Relaxed structures: Zn0.1875Cd0.8125Se/Cd0.5625Mg0.4375S0.5625Se0.4375 on InP(001)

Each layer is strained to the substrate's lattice, and an alloy is one quasirandom cell.

Bulk Cd0.5625Mg0.4375S0.5625Se0.4375, strained in its (001) plane (9 Cd, 7 Mg, 9 S and 7 Se atoms), relaxed in r2SCAN+rVV10:
32
Lattice="8.3226 0 0 0 8.3226 0 0 0 11.7432" pbc="T T T"
Mg 0.069 0.006 0.679
Mg 4.097 0.096 0.744
Cd 0.071 4.135 0.674
Mg 4.093 4.054 0.708
S 2.062 0.087 2.119
Se 6.264 0.094 2.106
S 2.134 4.076 2.165
Se 6.205 4.084 2.15
Cd 2.11 6.25 3.489
Mg 2.026 2.08 3.59
Cd 6.209 6.267 3.625
Mg 6.303 2.076 3.721
S 0.04 2.1 5.033
Se 4.127 2.036 5.083
Se 0.044 6.221 5.129
Se 4.111 6.296 5.21
Cd 0.076 0.086 6.587
Mg 4.062 0.054 6.686
Cd 0.019 4.072 6.654
Cd 4.144 4.124 6.701
Se 6.211 0.019 8.059
S 2.105 0.097 8.128
S 6.262 4.126 8.127
S 2.061 4.081 8.176
Cd 2.047 6.261 9.492
Mg 2.08 2.077 9.587
Cd 6.285 6.199 9.595
Cd 6.235 2.102 9.67
S 0.082 2.012 10.998
S 4.071 2.072 11.031
Se 4.13 6.24 11.119
S 0.038 6.289 11.057

A superlattice of the two layers (32 Cd, 12 Mg, 12 S, 36 Se and 4 Zn atoms), relaxed in r2SCAN:
96
Lattice="8.3226 0 0 0 8.3226 0 0 0 36.2832" pbc="T T T"
Zn 0.027 0.085 0.717
Cd 0.02 4.087 0.682
Cd 4.155 4.124 0.811
Cd 4.161 0.039 0.859
Se 6.409 0.034 2.236
Se 1.934 0.033 2.264
Se 6.295 4.151 2.329
Se 2.039 4.149 2.356
Cd 1.991 2.063 3.944
Cd 6.339 2.064 3.921
Cd 1.986 6.278 3.89
Cd 6.347 6.28 3.87
Se 4.171 2.077 5.397
Se 4.171 6.254 5.354
Se 8.321 6.248 5.634
Se 8.319 2.084 5.666
Zn 0 4.177 6.998
Cd 4.162 4.179 6.975
Zn 0 8.316 6.992
Cd 4.162 8.312 6.978
Se 1.971 8.321 8.435
Se 6.352 8.321 8.433
Se 1.966 4.164 8.456
Se 6.356 4.164 8.454
Cd 1.997 2.067 10.061
Cd 6.318 2.068 10.054
Cd 2.001 6.254 10.061
Cd 6.315 6.254 10.054
Se 4.161 2.088 11.557
Se 4.161 6.233 11.555
Se 8.314 1.967 11.776
Se 8.314 6.336 11.766
Cd 4.171 4.162 13.172
Cd 8.307 4.156 13.247
Cd 4.165 8.32 13.154
Zn 8.303 8.303 13.227
Se 1.986 8.306 14.647
Se 6.321 8.303 14.682
Se 2.104 4.171 14.79
Se 6.213 4.17 14.828
Cd 2.076 2.032 16.3
Cd 6.234 2.029 16.347
Cd 2.086 6.285 16.344
Cd 6.226 6.285 16.395
Se 0.013 2.004 17.922
Se 4.135 2.056 17.94
Se 0.016 6.305 17.968
Se 4.134 6.27 18.01
Mg 4.089 4.135 19.42
Mg 0.067 0.011 19.496
Mg 4.09 0.033 19.483
Cd 0.034 4.139 19.454
S 2.077 0.079 20.886
Se 6.242 0.083 20.877
S 2.14 4.083 20.895
Se 6.165 4.092 20.92
Mg 2.042 2.087 22.326
Cd 2.103 6.236 22.256
Cd 6.207 6.263 22.402
Mg 6.288 2.073 22.473
Se 4.122 2.029 23.833
S 0.043 2.102 23.757
Se 0.043 6.226 23.894
Se 4.103 6.285 23.97
Cd 0.083 0.102 25.337
Mg 4.074 0.043 25.417
Cd 0.018 4.061 25.396
Cd 4.147 4.112 25.451
Se 6.209 0.025 26.803
S 2.124 0.097 26.865
S 2.062 4.079 26.913
S 6.263 4.128 26.87
Cd 2.06 6.259 28.228
Mg 2.096 2.078 28.307
Cd 6.278 6.203 28.338
Cd 6.22 2.11 28.417
S 0.095 2.021 29.697
S 4.06 2.101 29.778
S 0.045 6.288 29.779
Se 4.129 6.223 29.872
Mg 0.084 0.021 31.102
Cd 0.083 4.131 31.129
Mg 4.084 0.101 31.186
Mg 4.078 4.059 31.246
Se 6.274 0.107 32.504
S 2.055 0.092 32.551
Se 6.237 4.061 32.628
S 2.1 4.067 32.679
Cd 2.075 6.281 33.954
Cd 6.265 6.289 34.025
Mg 2 2.032 34.061
Mg 6.341 2.03 34.17
Se 4.145 2.063 35.462
S 0.037 1.951 35.555
Se 4.148 6.258 35.567
Se 0.032 6.365 35.623
